Relaxed structures from a DFT study of a free-standing (100) film of 4 cation layers cut from body-centred tetragonal (P42/mnm) GaN; indexed on a 5.5 × 5.5 × 3.2 Å cell, bare

They can include metastable forms, forms that only their symmetry keeps from distorting, and reference structures, such as a clean host or a free molecule. Many lattices were held, and may come from another functional. Learned potentials proposed many of the starting structures, and made any amorphous part.

A film (8 Ga and 8 N atoms), relaxed in r2SCAN+rVV10:
16
Lattice="3.1876 0 0 0 5.4695 0 0 0 22.7" pbc="T T F"
N 1.587 4.491 6.983
Ga 1.587 0.822 7.196
N 3.181 1.749 7.601
Ga 3.181 3.725 7.591
Ga 3.181 1.786 9.649
N 3.181 3.714 9.652
N 1.587 0.979 10.329
Ga 1.588 4.477 10.364
Ga 1.588 0.984 12.334
N 1.588 4.483 12.369
N 3.181 1.747 13.047
Ga 3.181 3.675 13.05
Ga 3.18 1.737 15.108
N 3.181 3.712 15.098
Ga 1.587 4.64 15.504
N 1.586 0.97 15.717
